Relaxed structures from a DFT study of these cases:
- atomic P on the Ni-terminated δ-Ni2Si(100) surface; axes b < a < c, 1.9 P atoms/nm²
- subsurface interstitial P under the Ni-terminated δ-Ni2Si(100) surface; axes b < a < c, 1.9 P atoms/nm²
- inward diffusion of P at the Ni-terminated δ-Ni2Si(100) surface; axes b < a < c, 1.9 P atoms/nm²
- outward diffusion of P at the Ni-terminated δ-Ni2Si(100) surface; axes b < a < c, 1.9 P atoms/nm²
- the transition state for diffusion of P into the Ni-terminated δ-Ni2Si(100) surface; axes b < a < c, 1.9 P atoms/nm²

They can include metastable forms, forms that only their symmetry keeps from distorting, and reference structures, such as a clean host or a free molecule. Many lattices were held, and may come from another functional. Learned potentials proposed many of the starting structures, and made any amorphous part.

A slab (40 Ni, 1 P and 20 Si atoms), relaxed in rev-vdW-DF2 with the first 24 atoms held:
61
Lattice="7.9554 0 0 -3.4654 6.5672 0 0 0 25.6" pbc="T T F"
Ni 0.833 1.489 5.5
Ni -0.9 4.773 5.5
Ni 3.056 2.662 6.145
Ni 1.323 5.945 6.145
Si 6.811 0.446 6.372
Si 5.078 3.729 6.372
Si 2.833 0.446 6.732
Si 1.101 3.729 6.732
Ni -0.922 2.662 6.958
Ni -2.655 5.945 6.958
Ni 4.811 1.489 7.603
Ni 3.078 4.773 7.603
Ni 1.412 1.794 8.006
Ni -0.321 5.078 8.006
Ni 7.145 0.622 8.652
Ni 5.412 3.905 8.652
Si 3.39 2.838 8.878
Si 1.657 6.122 8.878
Si -0.588 2.838 9.238
Si -2.321 6.122 9.238
Ni 3.167 0.622 9.464
Ni 1.434 3.905 9.464
Ni 5.39 1.794 10.109
Ni 3.657 5.078 10.109
Ni 0.842 1.493 10.533
Ni -0.9 4.772 10.532
Ni 3.059 2.664 11.149
Ni 1.334 5.951 11.146
Si 6.827 0.454 11.333
Si 5.082 3.731 11.385
Si 2.836 0.445 11.746
Si 1.101 3.732 11.746
Ni -0.913 2.677 12.001
Ni -2.637 5.944 12.002
Ni 4.801 1.49 12.598
Ni 3.073 4.765 12.597
Ni -0.301 5.089 13.039
Ni 1.416 1.797 13.057
Ni 7.161 0.631 13.551
Ni 5.428 3.914 13.683
Si 3.395 2.842 13.877
Si 1.662 6.125 13.933
Si -0.567 2.816 14.302
Si -2.328 6.153 14.303
Ni 3.163 0.622 14.511
Ni 1.432 3.903 14.511
Ni 5.501 1.663 15.06
Ni 3.61 5.246 15.06
Ni -0.808 4.821 15.532
Ni 0.685 1.412 15.694
Si 4.985 3.681 16.021
Ni 2.912 2.587 16.086
Ni 1.357 5.964 16.232
Si 2.818 0.408 16.848
Si 1.06 3.738 16.848
Si 6.768 0.424 16.893
Ni -1.04 2.793 17
Ni -2.614 5.776 16.998
Ni 4.728 1.683 17.447
Ni 3.191 4.596 17.447
P 5.198 3.793 18.312

A slab (40 Ni, 1 P and 20 Si atoms), relaxed in rev-vdW-DF2 with the first 24 atoms held:
61
Lattice="7.9554 0 0 -3.4654 6.5672 0 0 0 25.6" pbc="T T F"
Ni 0.833 1.489 5.5
Ni -0.9 4.773 5.5
Ni 3.056 2.662 6.145
Ni 1.323 5.945 6.145
Si 6.811 0.446 6.372
Si 5.078 3.729 6.372
Si 2.833 0.446 6.732
Si 1.101 3.729 6.732
Ni -0.922 2.662 6.958
Ni -2.655 5.945 6.958
Ni 4.811 1.489 7.603
Ni 3.078 4.773 7.603
Ni 1.412 1.794 8.006
Ni -0.321 5.078 8.006
Ni 7.145 0.622 8.652
Ni 5.412 3.905 8.652
Si 3.39 2.838 8.878
Si 1.657 6.122 8.878
Si -0.588 2.838 9.238
Si -2.321 6.122 9.238
Ni 3.167 0.622 9.464
Ni 1.434 3.905 9.464
Ni 5.39 1.794 10.109
Ni 3.657 5.078 10.109
Ni 0.84 1.493 10.529
Ni -0.893 4.776 10.529
Ni 3.07 2.669 11.149
Ni 1.329 5.949 11.154
Si 6.819 0.45 11.359
Si 5.093 3.737 11.357
Si 2.836 0.449 11.739
Si 1.105 3.73 11.739
Ni -0.908 2.664 11.992
Ni -2.645 5.956 11.992
Ni 4.808 1.485 12.607
Ni 3.073 4.773 12.606
Ni 1.452 1.816 13.031
Ni -0.317 5.08 13.05
Ni 7.185 0.643 13.64
Ni 5.424 3.912 13.603
Si 3.399 2.844 13.923
Si 1.661 6.124 13.869
Si -0.579 2.9 14.28
Si -2.264 6.094 14.28
Ni 3.193 0.602 14.529
Ni 1.432 3.938 14.529
Ni 5.377 1.885 15.072
Ni 3.724 5.017 15.071
Ni 0.958 1.555 15.505
Ni -0.95 4.746 15.712
P 6.914 0.5 15.916
Ni 3.082 2.676 16.155
Ni 1.39 5.982 16.176
Si 2.818 0.446 16.848
Si 1.092 3.717 16.847
Ni -0.888 2.475 16.947
Si 5.087 3.735 16.887
Ni -2.79 6.08 16.946
Ni 4.776 1.51 17.513
Ni 3.075 4.734 17.512
Si 6.56 0.315 18.249

A slab (40 Ni, 1 P and 20 Si atoms), relaxed in rev-vdW-DF2 with the first 24 atoms held:
61
Lattice="7.9554 0 0 -3.4654 6.5672 0 0 0 25.6" pbc="T T F"
Ni 0.833 1.489 5.5
Ni -0.9 4.773 5.5
Ni 3.056 2.662 6.145
Ni 1.323 5.945 6.145
Si 6.811 0.446 6.372
Si 5.078 3.729 6.372
Si 2.833 0.446 6.732
Si 1.101 3.729 6.732
Ni -0.922 2.662 6.958
Ni -2.655 5.945 6.958
Ni 4.811 1.489 7.603
Ni 3.078 4.773 7.603
Ni 1.412 1.794 8.006
Ni -0.321 5.078 8.006
Ni 7.145 0.622 8.652
Ni 5.412 3.905 8.652
Si 3.39 2.838 8.878
Si 1.657 6.122 8.878
Si -0.588 2.838 9.238
Si -2.321 6.122 9.238
Ni 3.167 0.622 9.464
Ni 1.434 3.905 9.464
Ni 5.39 1.794 10.109
Ni 3.657 5.078 10.109
Ni 0.831 1.488 10.532
Ni -0.896 4.775 10.53
Ni 3.063 2.666 11.142
Ni 1.324 5.946 11.158
Si 5.09 3.736 11.349
Si 6.813 0.447 11.384
Si 2.829 0.449 11.741
Si 1.1 3.725 11.741
Ni -0.909 2.659 11.999
Ni -2.65 5.957 11.999
Ni 4.8 1.493 12.597
Ni 3.075 4.762 12.597
Ni 1.438 1.809 13.038
Ni -0.331 5.073 13.047
Ni 5.417 3.909 13.587
Ni 7.164 0.633 13.68
Si 1.644 6.115 13.829
Si 3.4 2.844 13.947
Si -0.585 2.887 14.286
Si -2.28 6.098 14.286
Ni 3.176 0.615 14.512
Ni 1.433 3.918 14.512
Ni 5.38 1.894 15.056
Ni 3.733 5.015 15.056
Ni 0.933 1.542 15.516
Ni -0.991 4.725 15.683
P 6.761 0.42 16.042
Ni 1.271 5.919 16.094
Ni 3.09 2.68 16.206
Si 2.813 0.446 16.848
Si 1.09 3.713 16.847
Ni -0.879 2.489 16.939
Si 5.057 3.719 16.903
Ni -2.774 6.08 16.939
Ni 4.882 1.39 17.46
Ni 3.036 4.887 17.46
Si 6.847 0.465 18.373

A slab (40 Ni, 1 P and 20 Si atoms), relaxed in rev-vdW-DF2 with the first 24 atoms held:
61
Lattice="7.9554 0 0 -3.4654 6.5672 0 0 0 25.6" pbc="T T F"
Ni 0.833 1.489 5.5
Ni -0.9 4.773 5.5
Ni 3.056 2.662 6.145
Ni 1.323 5.945 6.145
Si 6.811 0.446 6.372
Si 5.078 3.729 6.372
Si 2.833 0.446 6.732
Si 1.101 3.729 6.732
Ni -0.922 2.662 6.958
Ni -2.655 5.945 6.958
Ni 4.811 1.489 7.603
Ni 3.078 4.773 7.603
Ni 1.412 1.794 8.006
Ni -0.321 5.078 8.006
Ni 7.145 0.622 8.652
Ni 5.412 3.905 8.652
Si 3.39 2.838 8.878
Si 1.657 6.122 8.878
Si -0.588 2.838 9.238
Si -2.321 6.122 9.238
Ni 3.167 0.622 9.464
Ni 1.434 3.905 9.464
Ni 5.39 1.794 10.109
Ni 3.657 5.078 10.109
Ni -0.84 4.805 10.516
Ni 0.833 1.49 10.56
Si 5.105 3.743 11.102
Ni 3.082 2.676 11.156
Ni 1.363 5.967 11.152
Si 6.841 0.462 11.41
Si 2.873 0.479 11.764
Si 1.15 3.745 11.765
Ni -0.882 2.712 12.103
Ni -2.592 5.954 12.102
Ni 4.811 1.517 12.658
Ni 3.103 4.757 12.66
Ni -0.264 5.109 13.032
Ni 1.482 1.833 13.078
P 5.678 4.048 13.262
Ni 7.251 0.68 13.62
Si 1.672 6.131 13.946
Si 3.497 2.895 14.074
Ni 3.187 0.676 14.555
Si -0.55 2.782 14.565
Ni 1.49 3.894 14.555
Si -2.348 6.188 14.566
Ni 5.558 1.453 15.216
Ni 3.469 5.414 15.217
Ni 5.256 3.825 15.344
Ni -0.603 4.931 15.606
Ni 0.975 1.566 15.824
Ni 3.194 2.738 16.327
Ni 1.361 5.967 16.312
Si 2.886 0.497 16.919
Ni -0.97 2.818 16.907
Si 1.17 3.747 16.92
Ni -2.555 5.822 16.907
Si 6.936 0.514 17.036
Ni 4.901 1.441 17.634
Ni 3.087 4.879 17.635
Si 4.974 3.677 17.69

A slab (40 Ni, 1 P and 20 Si atoms), relaxed in rev-vdW-DF2 with the first 24 atoms held:
61
Lattice="7.9554 0 0 -3.4654 6.5672 0 0 0 25.6" pbc="T T F"
Ni 0.833 1.489 5.5
Ni -0.9 4.773 5.5
Ni 3.056 2.662 6.145
Ni 1.323 5.945 6.145
Si 6.811 0.446 6.372
Si 5.078 3.729 6.372
Si 2.833 0.446 6.732
Si 1.101 3.729 6.732
Ni -0.922 2.662 6.958
Ni -2.655 5.945 6.958
Ni 4.811 1.489 7.603
Ni 3.078 4.773 7.603
Ni 1.412 1.794 8.006
Ni -0.321 5.078 8.006
Ni 7.145 0.622 8.652
Ni 5.412 3.905 8.652
Si 3.39 2.838 8.878
Si 1.657 6.122 8.878
Si -0.588 2.838 9.238
Si -2.321 6.122 9.238
Ni 3.167 0.622 9.464
Ni 1.434 3.905 9.464
Ni 5.39 1.794 10.109
Ni 3.657 5.078 10.109
Ni 0.815 1.479 10.532
Ni -0.985 4.727 10.552
Ni 3.076 2.673 11.065
Ni 1.249 5.907 11.104
Si 6.718 0.396 11.364
Si 5.04 3.709 11.56
Si 2.882 0.457 11.837
Si 1.137 3.764 11.836
Ni -0.892 2.638 12.045
Ni -2.658 5.984 12.044
Ni 4.85 1.425 12.584
Ni 3.046 4.84 12.584
P 0.94 1.546 12.939
Ni -0.537 4.964 13.065
Ni 2.78 2.514 13.498
Ni 7.073 0.583 13.665
Ni 5.034 3.705 13.859
Si 1.533 6.056 13.938
Si -0.91 2.805 14.453
Si -2.528 5.874 14.453
Ni 3.04 0.361 14.656
Ni 1.149 3.946 14.653
Ni 5.247 1.525 15.112
Ni 3.355 5.11 15.112
Ni 0.933 1.541 15.275
Si 3.167 2.719 15.694
Ni -1.011 4.712 15.739
Ni 1.212 5.885 16.325
Ni -0.952 2.415 16.797
Ni -2.873 6.059 16.796
Si 2.75 0.141 17.021
Si 6.484 0.271 17.022
Si 0.804 3.827 17.017
Si 5.337 3.865 17.263
Ni 4.461 1.756 17.401
Ni 3.102 4.33 17.401
Ni 1.952 2.077 17.605

A slab (40 Ni, 1 P and 20 Si atoms), relaxed in rev-vdW-DF2 with the first 24 atoms held:
61
Lattice="7.9554 0 0 -3.4654 6.5672 0 0 0 25.6" pbc="T T F"
Ni 0.833 1.489 5.5
Ni -0.9 4.773 5.5
Ni 3.056 2.662 6.145
Ni 1.323 5.945 6.145
Si 6.811 0.446 6.372
Si 5.078 3.729 6.372
Si 2.833 0.446 6.732
Si 1.101 3.729 6.732
Ni -0.922 2.662 6.958
Ni -2.655 5.945 6.958
Ni 4.811 1.489 7.603
Ni 3.078 4.773 7.603
Ni 1.412 1.794 8.006
Ni -0.321 5.078 8.006
Ni 7.145 0.622 8.652
Ni 5.412 3.905 8.652
Si 3.39 2.838 8.878
Si 1.657 6.122 8.878
Si -0.588 2.838 9.238
Si -2.321 6.122 9.238
Ni 3.167 0.622 9.464
Ni 1.434 3.905 9.464
Ni 5.39 1.794 10.109
Ni 3.657 5.078 10.109
Ni 0.823 1.482 10.539
Ni -0.897 4.774 10.534
Ni 3.061 2.673 11.148
Ni 1.327 5.944 11.14
Si 5.092 3.73 11.327
Si 6.805 0.445 11.395
Si 2.836 0.451 11.728
Si 1.092 3.725 11.74
Ni -0.911 2.651 12.022
Ni -2.648 5.957 12.02
Ni 4.794 1.465 12.606
Ni 3.045 4.778 12.616
Ni 1.42 1.819 13.031
Ni -0.302 5.074 13.045
Ni 5.429 3.908 13.542
Ni 7.169 0.597 13.707
Si 3.383 2.835 13.936
Si 1.64 6.132 13.925
P -2.312 6.081 14.236
Si -0.609 2.857 14.344
Ni 3.094 0.59 14.521
Ni 1.429 3.907 14.53
Ni 5.304 1.925 15.042
Ni 3.848 4.947 15.082
Ni 0.897 1.466 15.521
Ni -1.137 4.749 15.647
Si 6.662 0.369 16.056
Ni 1.107 5.859 16.13
Ni 3.058 2.678 16.22
Si 2.754 0.48 16.91
Ni -0.923 2.516 16.925
Si 1.055 3.67 16.859
Si 4.997 3.713 16.947
Ni -2.81 6.086 17.097
Ni 2.965 4.954 17.441
Ni 4.894 1.346 17.45
Si 6.913 0.544 18.405

A slab (40 Ni, 1 P and 20 Si atoms), relaxed in rev-vdW-DF2 with the first 24 atoms held:
61
Lattice="7.9554 0 0 -3.4654 6.5672 0 0 0 25.6" pbc="T T F"
Ni 0.833 1.489 5.5
Ni -0.9 4.773 5.5
Ni 3.056 2.662 6.145
Ni 1.323 5.945 6.145
Si 6.811 0.446 6.372
Si 5.078 3.729 6.372
Si 2.833 0.446 6.732
Si 1.101 3.729 6.732
Ni -0.922 2.662 6.958
Ni -2.655 5.945 6.958
Ni 4.811 1.489 7.603
Ni 3.078 4.773 7.603
Ni 1.412 1.794 8.006
Ni -0.321 5.078 8.006
Ni 7.145 0.622 8.652
Ni 5.412 3.905 8.652
Si 3.39 2.838 8.878
Si 1.657 6.122 8.878
Si -0.588 2.838 9.238
Si -2.321 6.122 9.238
Ni 3.167 0.622 9.464
Ni 1.434 3.905 9.464
Ni 5.39 1.794 10.109
Ni 3.657 5.078 10.109
Ni 0.815 1.429 10.521
Ni -0.904 4.788 10.573
Ni 1.301 6.003 11.084
Ni 3.034 2.71 11.192
Si 5.083 3.717 11.368
Si 6.832 0.403 11.512
Si 2.77 0.406 11.642
Si 1.052 3.809 11.766
Ni -0.892 2.626 11.914
Ni -2.636 5.865 12.162
Ni 4.861 1.431 12.642
Ni 2.822 4.968 12.706
Ni 1.337 1.809 12.915
Ni -0.094 5.309 13.265
Ni 5.699 3.807 13.584
Si 3.576 3.139 13.705
Ni 7.258 0.388 13.85
P 3.07 0.962 14.011
Si -0.442 2.585 14.252
Ni 1.493 3.778 14.625
Si -2.26 5.734 14.637
Si 1.882 6.055 14.741
Ni 5.5 1.807 15.055
Ni 3.774 4.754 15.301
Ni 1.126 1.297 15.369
Ni -0.267 6.364 15.719
Ni 3.264 2.352 15.915
Ni -0.814 4.084 15.871
Ni 1.379 5.208 16.845
Ni -0.709 1.804 16.911
Si 1.261 3.026 16.991
Si 5.354 3.299 16.979
Ni -2.582 5.804 16.965
Ni 4.813 1.092 17.373
Si 3.203 6.264 17.537
Si 2.507 0.777 17.625
Ni 3.353 3.996 17.702

A slab (40 Ni, 1 P and 20 Si atoms), relaxed in rev-vdW-DF2 with the first 24 atoms held:
61
Lattice="7.9554 0 0 -3.4654 6.5672 0 0 0 25.6" pbc="T T F"
Ni 0.833 1.489 5.5
Ni -0.9 4.773 5.5
Ni 3.056 2.662 6.145
Ni 1.323 5.945 6.145
Si 6.811 0.446 6.372
Si 5.078 3.729 6.372
Si 2.833 0.446 6.732
Si 1.101 3.729 6.732
Ni -0.922 2.662 6.958
Ni -2.655 5.945 6.958
Ni 4.811 1.489 7.603
Ni 3.078 4.773 7.603
Ni 1.412 1.794 8.006
Ni -0.321 5.078 8.006
Ni 7.145 0.622 8.652
Ni 5.412 3.905 8.652
Si 3.39 2.838 8.878
Si 1.657 6.122 8.878
Si -0.588 2.838 9.238
Si -2.321 6.122 9.238
Ni 3.167 0.622 9.464
Ni 1.434 3.905 9.464
Ni 5.39 1.794 10.109
Ni 3.657 5.078 10.109
Ni 0.825 1.485 10.536
Ni -0.909 4.768 10.536
Ni 3.055 2.662 11.134
Ni 1.326 5.947 11.139
Si 6.812 0.447 11.385
Si 5.08 3.73 11.384
Si 2.827 0.449 11.747
Si 1.1 3.724 11.747
Ni -0.912 2.664 12.019
Ni -2.648 5.954 12.019
Ni 4.792 1.488 12.591
Ni 3.066 4.759 12.591
Ni 1.398 1.788 13.041
Ni -0.307 5.086 13.012
Ni 7.144 0.623 13.635
Ni 5.424 3.913 13.635
Si 3.429 2.86 13.949
Si 1.658 6.123 13.938
Si -0.644 2.803 14.354
Si -2.382 6.098 14.354
Ni 3.123 0.63 14.463
Ni 1.415 3.866 14.463
Ni 5.357 1.723 15.047
Ni 3.578 5.095 15.047
Ni -0.804 4.825 15.421
Ni 0.782 1.464 15.666
Ni 3.075 2.674 16.188
Ni 1.266 5.918 16.176
Si 6.783 0.433 16.74
Si 2.755 0.471 16.767
Ni -1.116 2.783 16.813
Si 1.076 3.652 16.768
Ni -2.667 5.72 16.813
P 4.798 3.584 17.377
Ni 4.786 1.42 17.462
Ni 3.004 4.795 17.462
Si -0.725 4.867 17.969

A slab (40 Ni, 1 P and 20 Si atoms), relaxed in rev-vdW-DF2 with the first 24 atoms held:
61
Lattice="7.9554 0 0 -3.4654 6.5672 0 0 0 25.6" pbc="T T F"
Ni 0.833 1.489 5.5
Ni -0.9 4.773 5.5
Ni 3.056 2.662 6.145
Ni 1.323 5.945 6.145
Si 6.811 0.446 6.372
Si 5.078 3.729 6.372
Si 2.833 0.446 6.732
Si 1.101 3.729 6.732
Ni -0.922 2.662 6.958
Ni -2.655 5.945 6.958
Ni 4.811 1.489 7.603
Ni 3.078 4.773 7.603
Ni 1.412 1.794 8.006
Ni -0.321 5.078 8.006
Ni 7.145 0.622 8.652
Ni 5.412 3.905 8.652
Si 3.39 2.838 8.878
Si 1.657 6.122 8.878
Si -0.588 2.838 9.238
Si -2.321 6.122 9.238
Ni 3.167 0.622 9.464
Ni 1.434 3.905 9.464
Ni 5.39 1.794 10.109
Ni 3.657 5.078 10.109
Ni 0.824 1.484 10.529
Ni -0.907 4.769 10.529
Ni 3.053 2.661 11.144
Ni 1.322 5.945 11.146
Si 6.816 0.448 11.381
Si 5.082 3.731 11.378
Si 2.826 0.442 11.745
Si 1.093 3.726 11.745
Ni -0.918 2.667 12.012
Ni -2.649 5.947 12.012
Ni 4.799 1.486 12.589
Ni 3.068 4.766 12.589
Ni 1.395 1.787 13.033
Ni -0.337 5.071 13.032
Ni 7.144 0.622 13.642
Ni 5.41 3.905 13.646
Si 3.389 2.839 13.882
Si 1.664 6.127 13.879
Si -0.624 2.812 14.323
Si -2.363 6.108 14.323
Ni 3.14 0.605 14.448
Ni 1.403 3.895 14.449
Ni 5.356 1.78 15.062
Ni 3.626 5.06 15.062
Ni 0.866 1.507 15.575
Ni -0.871 4.789 15.57
Ni 3.008 2.638 16.105
Ni 1.298 5.933 16.103
Si 5.054 3.718 16.509
Si 6.704 0.391 16.734
Si 2.808 0.403 16.759
Ni -0.947 2.626 16.784
Si 1.05 3.734 16.759
Ni -2.7 5.947 16.784
Ni 4.73 1.457 17.473
Ni 3.006 4.726 17.473
P 3.959 3.139 18.547
